Relaxed structures from a DFT study of the asymmetric 46.4° grain boundary (12 -11 5)/(16 -3 -5) (Σ29) in fluorite CoSi2

They can include metastable forms and reference structures, such as a clean host or a free molecule. Learned potentials proposed many of the starting structures, and made any amorphous part.

A form of the boundary (191 Co and 382 Si atoms), relaxed in r2SCAN:
573
Lattice="15.4973 0 0.0075 3.6464 15.5241 0.0174 -2.5 1.3765 30.0929" pbc="T T T"
Si 8.645 3.884 0.104
Si 11.848 5.858 0.114
Si 13.707 13.593 0.123
Co 5.021 9.736 0.222
Si 13.211 0.079 0.316
Si 15.035 7.847 0.266
Co 8.221 11.734 0.265
Co 11.421 13.686 0.396
Si 0.917 2.046 0.464
Si 2.734 9.832 0.501
Co 10.937 0.131 0.634
Si 4.1 4.042 0.639
Co 14.129 2.142 0.748
Si 5.941 11.811 0.657
Si 9.141 13.787 0.732
Si 8.661 0.223 0.936
Co 1.819 4.114 0.908
Si 7.276 6.037 0.886
Si 10.473 7.978 0.889
Si 13.702 9.976 1.02
Si 11.852 2.201 1.109
Si 15.033 4.205 1.193
Co 5.012 6.101 1.191
Co 8.2 8.085 1.306
Co 11.403 10.044 1.267
Si 16.881 12.003 1.256
Si 2.724 6.175 1.379
Si 4.577 13.939 1.427
Si 4.138 0.389 1.567
Co 14.616 12.022 1.59
Si 5.914 8.176 1.662
Si 9.124 10.151 1.665
Co 17.798 14.05 1.729
Si 7.269 2.41 1.765
Si 12.33 12.093 1.75
Co 1.855 0.465 1.876
Si 10.452 4.318 1.919
Si 13.679 6.326 1.974
Co 4.997 2.48 2.095
Si 15.511 14.106 2.06
Si 15.063 0.587 2.17
Si 16.886 8.365 2.163
Co 8.158 4.468 2.317
Co 11.363 6.384 2.304
Si 2.71 2.558 2.356
Si 4.578 10.331 2.397
Co 14.617 8.417 2.474
Si 7.771 12.278 2.452
Si 5.869 4.543 2.647
Si 12.333 8.443 2.614
Si 10.985 14.261 2.573
Si 9.08 6.523 2.745
Co 2.263 10.454 2.69
Si 10.482 0.679 2.817
Si 13.683 2.687 2.92
Co 5.508 12.387 2.878
Co 8.743 14.291 2.946
Co 8.183 0.806 3.122
Si 1.379 4.704 3.063
Si 15.497 10.48 3.06
Si 3.22 12.499 3.162
Co 11.401 2.719 3.324
Si 6.456 14.439 3.267
Si 5.9 0.873 3.449
Co 14.606 4.733 3.397
Si 4.574 6.673 3.373
Si 10.961 10.601 3.413
Co 2.303 6.775 3.548
Si 7.74 8.649 3.462
Si 9.115 2.842 3.62
Si 12.312 4.8 3.668
Si 15.492 6.804 3.833
Si 14.213 12.604 3.781
Co 5.492 8.76 3.907
Co 8.688 10.723 3.871
Co 11.899 12.655 3.914
Si 17.336 14.639 3.871
Si 1.425 1.054 4.022
Si 3.214 8.894 4.015
Si 4.484 3.017 4.265
Si 6.409 10.834 4.296
Co 15.084 14.655 4.306
Co 14.611 1.16 4.37
Si 9.675 12.686 4.374
Co 2.201 3.119 4.52
Si 7.643 5.035 4.458
Si 10.972 6.925 4.461
Si 12.796 14.737 4.452
Si 14.209 8.904 4.685
Co 11.902 8.97 4.744
Si 12.31 1.188 4.768
Si 17.303 11.109 4.845
Si 15.486 3.257 4.954
Si 3.06 5.149 5.024
Co 5.357 5.112 4.967
Si 5.144 13.024 5.023
Co 8.579 7.143 5.074
Si 9.655 9.122 5.106
Si 12.782 11.003 5.141
Si 8.431 14.665 5.115
Si 7.667 1.332 5.264
Si 6.258 7.172 5.328
Co 2.813 13.187 5.356
Si 10.979 3.27 5.474
Si 14.079 5.344 5.485
Si 1.796 7.518 5.54
Co 15.014 11.043 5.451
Co 6.28 15.128 5.499
Co 5.227 1.284 5.683
Si 3.796 15.213 5.742
Co 8.622 3.41 5.787
Si 16.014 13.152 5.792
Co 11.906 5.301 5.879
Si 6.303 3.315 6.027
Si 9.634 5.412 5.979
Co 15.107 7.288 6.068
Si 5.092 9.397 6.072
Si 8.297 11.09 6.054
Si 11.596 13.166 6.066
Si 3.059 1.853 6.227
Co 2.735 9.545 6.234
Si 12.788 7.462 6.334
Si 14.093 1.632 6.457
Si 14.693 15.258 6.515
Si 15.964 9.347 6.623
Co 6.022 11.434 6.607
Co 12.349 15.298 6.599
Co 1.68 3.844 6.718
Si 3.65 11.589 6.674
Si 11.408 9.601 6.791
Co 9.394 13.107 6.773
Si 9.544 1.78 6.949
Si 7.164 13.358 6.875
Si 10.033 15.336 6.902
Co 11.917 1.852 7.183
Si 7.902 7.149 7.226
Si 3.561 7.83 7.207
Si 5.285 5.471 7.268
Co 9.023 9.142 7.331
Co 12.768 11.479 7.293
Si 1.767 6.022 7.395
Si 17.829 14.085 7.452
Si 5.416 14.965 7.523
Si 15.175 4.889 7.559
Si 14.958 11.635 7.724
Si 11.138 6.012 7.804
Si 13.304 13.627 7.847
Co -0.015 0.66 7.949
Co 5.652 7.706 7.897
Co 7.589 15.608 7.852
Si 12.524 3.969 8.002
Si 8.932 4.582 8.049
Si 6.767 9.731 8.088
Co 15.628 13.801 8.115
Si 3.27 4.127 8.22
Si 5.083 12.71 8.205
Si 6.613 3.546 8.349
Co 11.699 8.061 8.314
Si 2.385 10.386 8.347
Si 10.973 12.317 8.29
Co 15.408 7.138 8.431
Si 8.821 11.204 8.455
Si 0.771 2.812 8.555
Co 11.197 14.535 8.649
Co 7.14 5.736 8.849
Co 3.59 6.34 8.788
Si 13.777 1.784 8.928
Si 4.414 2.079 8.879
Si 10.521 2.53 8.92
Si 12.18 10.173 9.03
Co 3.007 12.567 9.026
Si 8.203 1.149 9.133
Si 15.75 9.248 9.073
Co 6.771 11.779 9.308
Si 15.433 15.846 9.269
Si 2.101 0.825 9.392
Si 9.996 9.006 9.395
Co 14.367 3.9 9.452
Co 10.724 4.633 9.476
Si 3.923 8.502 9.5
Si 13.578 8.067 9.566
Co 16.246 11.564 9.623
Si 9.367 15.483 9.573
Si 7.781 7.759 9.653
Si 1.682 7.201 9.849
Si 3.486 14.882 9.811
Si 7.184 14.128 9.94
Co 2.609 2.903 10.039
Si 13.036 14.601 10.048
Co 6.353 2.164 10.069
Co 14.087 10.354 10.08
Co 10.384 11.126 10.061
Si 5.405 6.447 10.169
Si 11.258 6.796 10.16
Si 16.787 13.773 10.158
Si 14.902 5.974 10.298
Co 5.935 8.771 10.373
Co 2.124 9.468 10.39
Si 8.928 5.594 10.49
Co 10.007 1.144 10.567
Si 3.063 5.078 10.647
Si 4.889 12.818 10.573
Si 10.789 13.345 10.56
Si 6.73 4.327 10.846
Si 12.634 4.707 10.778
Si 14.429 12.446 10.84
Co 17.189 15.928 10.793
Si 8.488 12.066 10.914
Si 0.726 3.85 10.978
Si 2.676 11.594 11.113
Co 5.355 14.973 11.133
Co 9.427 7.723 11.153
Si 10.382 3.338 11.329
Si 12.248 11.173 11.35
Si 14.002 2.591 11.448
Si 4.501 2.997 11.367
Co 13.121 6.867 11.447
Si 6.315 10.791 11.359
Co 8.915 14.255 11.448
Si 8.116 2.095 11.634
Si 15.834 10.282 11.619
Co 1.234 5.991 11.693
Si 4.027 9.499 11.8
Si 2.155 1.634 11.875
Si 9.91 9.856 11.857
Co 12.681 13.362 11.863
Si 11.781 1.262 12.027
Co 4.943 5.194 11.991
Si 13.575 9.043 12.007
Si 5.834 0.89 12.064
Si 7.592 8.671 12.143
Co 16.307 12.515 12.059
Si 3.521 15.932 12.245
Co 8.523 4.265 12.284
Si 1.698 8.167 12.304
Co 4.489 11.64 12.445
Si 5.393 7.381 12.543
Si 13.128 15.527 12.516
Co 12.226 3.426 12.647
Si 11.295 7.748 12.551
Si 7.145 15.103 12.612
Si 16.761 14.684 12.741
Si 14.939 6.884 12.831
Co 8.078 10.82 12.803
Co 0.325 2.577 12.865
Si 10.787 14.255 12.923
Si 9 6.429 12.982
Si 3.081 6.037 13.082
Si 4.911 13.822 13.098
Co 4.019 1.743 13.218
Co 11.78 9.911 13.162
Si 12.66 5.591 13.299
Si 14.508 13.385 13.281
Si 6.735 5.185 13.421
Co 15.383 9.067 13.431
Si 8.548 12.996 13.392
Co 7.625 0.881 13.526
Si 2.63 12.545 13.524
Si 0.785 4.735 13.559
Co 3.57 8.234 13.622
Si 10.371 4.314 13.721
Si 12.209 12.103 13.761
Si 4.461 3.913 13.862
Si 6.277 11.726 13.878
Co 14.962 15.54 13.894
Si 14.038 3.467 14.047
Co 7.167 7.385 13.987
Si 15.845 11.265 14.02
Co 3.067 14.707 14.145
Si 8.1 3.032 14.191
Si 9.925 10.819 14.226
Si 2.16 2.62 14.303
Si 4.001 10.4 14.328
Co 10.823 6.478 14.381
Si 11.769 2.184 14.526
Co 6.733 13.879 14.503
Si 13.587 9.952 14.577
Si 5.822 1.764 14.655
Co 14.486 5.631 14.706
Si 7.664 9.535 14.671
Si -0.118 1.346 14.782
Si 1.744 9.112 14.782
Co 10.375 13.004 14.797
Co 2.616 4.786 14.95
Si 9.456 0.892 14.972
Si 11.3 8.649 15.011
Si 5.359 8.282 15.082
Co 14.042 12.145 15.143
Si 7.202 16.039 15.121
Co 6.283 3.927 15.296
Si 14.914 7.819 15.31
Si 16.776 15.585 15.311
Si 8.994 7.396 15.422
Co 2.173 11.3 15.387
Si 10.837 15.166 15.438
Si 3.072 6.979 15.516
Co 9.926 3.052 15.589
Si 4.889 14.747 15.567
Co 5.835 10.453 15.712
Si 12.658 6.531 15.765
Si 14.498 14.311 15.79
Co 13.591 2.224 15.948
Si 6.734 6.112 15.866
Si 8.559 13.899 15.902
Si 2.62 13.464 16.046
Si 0.813 5.666 16.073
Co 9.492 9.546 16.106
Co 1.697 1.391 16.198
Si 10.382 5.205 16.215
Si 12.197 13.018 16.231
Si 4.45 4.828 16.331
Si 6.287 12.617 16.372
Co 13.088 8.697 16.47
Si 15.873 12.196 16.534
Si 14.028 4.386 16.568
Co 9.033 16.05 16.566
Si 8.11 3.935 16.701
Co 1.275 7.864 16.662
Si 9.923 11.746 16.671
Si 2.15 3.546 16.812
Si 3.999 11.34 16.794
Co 4.878 7.02 16.931
Co 12.639 15.188 16.875
Si 11.747 3.109 16.995
Si 13.577 10.894 17.011
Si 7.659 10.502 17.11
Si 5.871 2.676 17.17
Co 16.333 14.353 17.228
Co 8.58 6.111 17.29
Si 1.72 10.047 17.262
Si -0.103 2.247 17.352
Co 4.432 13.505 17.446
Si 9.513 1.828 17.48
Si 5.364 9.183 17.542
Si 11.265 9.55 17.55
Si 3.53 1.404 17.577
Co 12.169 5.29 17.648
Si 13.137 0.999 17.848
Si 14.961 8.764 17.789
Co 8.136 12.666 17.809
Co 0.351 4.416 18.033
Si 9.066 8.26 17.95
Si 10.825 16.041 18.028
Si 3.084 7.888 18.086
Co 11.716 11.737 18.102
Si 4.877 15.669 18.066
Co 3.978 3.569 18.23
Si 6.748 7.075 18.236
Si 14.503 15.297 18.218
Si 12.631 7.432 18.293
Co 15.424 10.94 18.4
Si 0.825 6.648 18.474
Si 8.543 14.836 18.459
Co 7.743 2.676 18.645
Co 3.537 10.064 18.646
Si 2.656 14.34 18.644
Si 4.411 5.758 18.743
Si 10.343 6.139 18.734
Si 12.157 13.934 18.726
Si 6.276 13.593 18.763
Co 7.231 9.208 18.939
Co 11.303 1.958 18.96
Si 13.982 5.337 18.98
Si 15.933 13.081 19.114
Si 8.17 4.864 19.179
Si 9.928 12.604 19.247
Co -0.53 1.002 19.299
Si 2.229 4.485 19.253
Si 4.024 12.224 19.315
Si 13.595 11.853 19.446
Si 5.87 3.586 19.532
Si 11.769 4.113 19.519
Co 6.652 15.787 19.526
Si 7.731 11.337 19.603
Co 14.535 7.463 19.703
Co 10.724 8.159 19.719
Si 1.756 10.957 19.795
Si -0.129 3.157 19.935
Si 5.4 10.135 19.932
Si 11.253 10.483 19.924
Si 3.622 2.33 20.045
Co 6.274 5.805 20.032
Co 2.571 6.577 20.013
Co 10.305 14.766 20.024
Co 14.049 14.028 20.054
Si 9.474 2.803 20.153
Si 14.976 9.73 20.244
Si 13.172 2.049 20.281
Si 8.877 9.172 20.44
Si 7.291 1.448 20.519
Co 0.412 5.367 20.47
Si 3.08 8.863 20.526
Si 12.735 8.429 20.593
Co 5.934 12.298 20.617
Co 2.291 13.031 20.641
Si 6.662 7.924 20.698
Si 14.557 16.106 20.701
Si 1.226 1.085 20.824
Co 9.887 5.152 20.785
Si 0.909 7.683 21.02
Si 8.455 15.781 20.959
Co 13.651 4.363 21.067
Si 4.478 6.758 21.063
Co 9.519 11.195 21.243
Si 6.137 14.401 21.172
Si 12.245 14.852 21.214
Si 2.882 15.147 21.164
Co 13.069 10.591 21.305
Co 5.461 2.396 21.444
Si 15.887 14.119 21.538
Si 7.837 5.726 21.637
Si 14.273 6.545 21.745
Co 1.25 9.793 21.661
Si 10.045 13.385 21.744
Si 5.685 4.614 21.803
Co 4.96 8.87 21.778
Si 11.575 4.221 21.887
Si 13.389 12.804 21.873
Co 1.03 3.13 21.977
Si 9.892 7.2 22.005
Si 7.727 12.349 22.043
Si 4.134 12.962 22.091
Co 16.673 16.271 22.144
Co 9.069 1.323 22.241
Si 3.355 3.304 22.246
Co 11.007 9.225 22.196
Si 5.52 10.919 22.289
Si 1.7 5.296 22.369
Si 1.484 12.042 22.534
Si 11.242 1.966 22.57
Si -1.171 2.846 22.64
Si 14.891 10.909 22.698
Co 3.891 5.451 22.8
Co 7.636 7.789 22.762
Si 11.374 11.46 22.825
Si 13.097 9.101 22.886
Si 8.756 9.782 22.867
Co 4.741 15.079 22.91
Si 7.114 15.151 23.143
Si 6.626 1.595 23.191
Si 9.494 3.573 23.217
Co 7.265 3.824 23.32
Si 5.251 7.33 23.302
Si 13.008 5.342 23.419
Co 14.978 13.087 23.375
Co 4.309 1.633 23.494
Co 10.637 5.497 23.486
Si 0.695 7.584 23.47
Si 1.965 1.673 23.578
Si 2.565 15.299 23.636
Si 3.87 9.469 23.759
Co 13.923 7.386 23.859
Si 13.599 15.078 23.865
Si 5.062 3.765 24.026
Si 8.362 5.841 24.038
Si 11.567 7.534 24.021
Co 1.551 9.643 24.025
Si 7.025 11.519 24.114
Si 10.355 13.616 24.066
Co 4.753 11.63 24.214
Si 0.645 3.779 24.301
Co 8.036 13.521 24.306
Si 12.862 1.718 24.351
Co 11.432 15.647 24.41
Co 10.379 1.802 24.594
Co 1.644 5.888 24.642
Si 14.862 9.413 24.553
Si 2.58 11.587 24.608
Si 5.68 13.661 24.619
Co 13.846 3.744 24.737
Si 10.4 9.759 24.765
Si 8.991 15.599 24.829
Si 8.227 2.266 24.978
Si 3.876 5.928 24.952
Si 7.003 7.809 24.987
Co 8.079 9.787 25.019
Si 11.514 3.907 25.07
Co 11.301 11.819 25.126
Si 13.599 11.782 25.069
Si 1.173 13.674 25.138
Si -0.645 5.822 25.247
Co 4.756 7.96 25.348
Si 4.349 15.743 25.325
Si 2.449 8.027 25.408
Si 3.862 2.193 25.641
Si 5.686 10.006 25.632
Si 9.015 11.896 25.635
Co 14.458 13.812 25.573
Si 6.983 4.245 25.719
Co 2.047 15.771 25.723
Co 1.574 2.276 25.787
Si 10.249 6.097 25.797
Si 12.174 13.914 25.828
Si 13.444 8.037 26.077
Si 15.234 15.877 26.071
Si -0.677 2.292 26.222
Co 4.76 4.276 26.179
Co 7.971 6.208 26.222
Co 11.167 8.171 26.185
Si 2.445 4.327 26.312
Si 1.167 10.127 26.26
Si 4.346 12.131 26.425
Co 14.355 10.156 26.544
Si 7.544 14.089 26.473
Si 8.919 8.282 26.631
Si 10.759 16.058 26.644
Si 5.698 6.33 26.68
Si 12.084 10.258 26.72
Co 2.053 12.198 26.696
Si 10.202 2.492 26.826
Co 5.258 14.212 26.769
Si 13.439 4.432 26.931
Si 1.161 6.45 27.033
Si 15.28 12.227 27.03
Co 8.476 16.125 26.971
Co 7.916 2.64 27.146
Co 11.15 4.544 27.214
Si 2.975 14.244 27.173
Si 7.578 10.408 27.348
Si 6.176 16.252 27.275
Co 14.395 6.477 27.403
Si 10.79 12.388 27.446
Si 5.673 2.669 27.52
Si 4.325 8.488 27.478
Si 8.888 4.653 27.641
Co 2.041 8.514 27.619
Si 12.08 6.599 27.695
Si 13.949 14.373 27.737
Co 5.295 10.547 27.789
Co 8.5 12.463 27.775
Si -0.228 8.566 27.93
Si 1.595 16.344 27.923
Si 1.147 2.825 28.033
Co 11.662 14.451 27.998
Si 2.979 10.605 28.118
Si 6.206 12.613 28.173
Co 14.803 16.466 28.217
Si 4.328 4.838 28.342
Si 9.389 14.521 28.327
Co -1.14 2.88 28.364
Si 7.534 6.78 28.428
Si 10.744 8.755 28.431
Co 2.042 4.908 28.503
Si 12.521 16.542 28.526
Si 12.081 2.992 28.666
Si 13.934 10.756 28.714
Si -0.222 4.928 28.837
Co 5.256 6.887 28.826
Co 8.458 8.846 28.786
Co 11.646 10.83 28.902
Si 1.625 12.726 28.899
Si 4.806 14.73 28.984
Si 2.957 6.955 29.072
Si 6.185 8.953 29.204
Si 9.382 10.894 29.207
Co 14.839 12.817 29.185
Si 7.997 16.708 29.157
Co 2.529 14.789 29.345
Si 7.517 3.144 29.361
Si 10.718 5.12 29.435
Si 12.558 12.889 29.454
Co 5.721 16.8 29.459
Si 13.924 7.099 29.592
Si 15.741 14.885 29.629
Co 5.237 3.245 29.697
Co 8.438 5.197 29.828
Si 1.624 9.084 29.827
Si 3.447 16.852 29.777
Co 11.637 7.195 29.871
Si 2.951 3.337 29.97
Si 4.811 11.073 29.978
Si 8.013 13.047 29.988
Co -0.677 9.139 30.093
